Trigonal Ti3TaIn2 from first principles

Ti3TaIn2 was modelled from Ti3TaSn2 (P-3m1; itself a constructed crystal) by replacing Sn by In.

We optimised the atoms and lattice with plane-wave r2SCAN, keeping the symmetry. For comparison we relaxed it with the hybrid HSE06.

Computing times, on virtual CPUs of a shared AMD EPYC server
Method | k-points | One run
r2SCAN | 9×9×6 | 39 s on 1 CPU
r2SCAN+SOC | 9×9×6 | 61 s on 1 CPU
HSE06 | 7×7×5 | 30 s on 4 CPUs
One run is the wall time to compute the 6-atom cell from scratch, at fixed geometry with those k-points, plus any analysis of its bands, orbitals and charges, which differs between methods.

The plasma energy is the unscreened one, from the bands' slopes on the Fermi surface, which was sampled on a fine grid of its own, and not on the k-mesh. It is not the plasmon's energy, which is shifted by transitions between bands. Among metals that have been measured, Drude fits to optical data mostly come within 10% of such values for simple and noble metals. They are up to about 40% lower for transition metals and their compounds, and lower still for strongly correlated ones. The mean over directions is a root mean square. Spin-orbit coupling can matter with Ta: in tests on metals with 5d elements, it lowered the plasma energy by 5% typically and 17% at most. The resistivity is only the part that phonons cause in a perfect, ordered crystal, by the Boltzmann equation with harmonic phonons and no thermal expansion. In tests, half of 74 compounds measured 1.1 to 2 times r2SCAN's value, or 1.2 to 2.1 times PBEsol's, in part from their defects. A quarter measured more, carbides often several times as much, and a few about a third less than was computed. Spin-orbit coupling is left out, and can matter with Ta: in tests with Ta, W, Re, Ir and Pt, leaving it out put the resistivity 4 to 36% low. The mean over directions is the inverse of the mean conductivity, and is near a polycrystal's value. HSE06 tends to make a metal's bands too wide and its moments too large, so a GGA is often nearer to measurement.

Property | r2SCAN | HSE06
Formation energy (eV/atom) | −0.195 | −0.155
Volume per atom (Å³) | 18.26 | 18.17
Resistivity from phonons at 300 K (mean over directions), in μΩ cm | 49.7 | n/a
Drude plasma energy (mean over directions), in eV | 2.73 | n/a

It has no band gap in r2SCAN, and the states at the Fermi level are mainly Ti d. It has none in HSE06 either.

At 0 K, r2SCAN finds no imaginary vibration in a supercell of 108 atoms.

The crystal is trigonal (P-3m1). Its primitive cell in fractional coordinates:
a, b, c = 4.677, 4.677, 5.783 Å; α, β, γ = 90°, 90°, 120°
Ti 0 0 0
Ti 0.3333 0.6667 0.3258
Ti 0.6667 0.3333 0.6742
In 0.3333 0.6667 0.8068
In 0.6667 0.3333 0.1932
Ta 0 0 0.5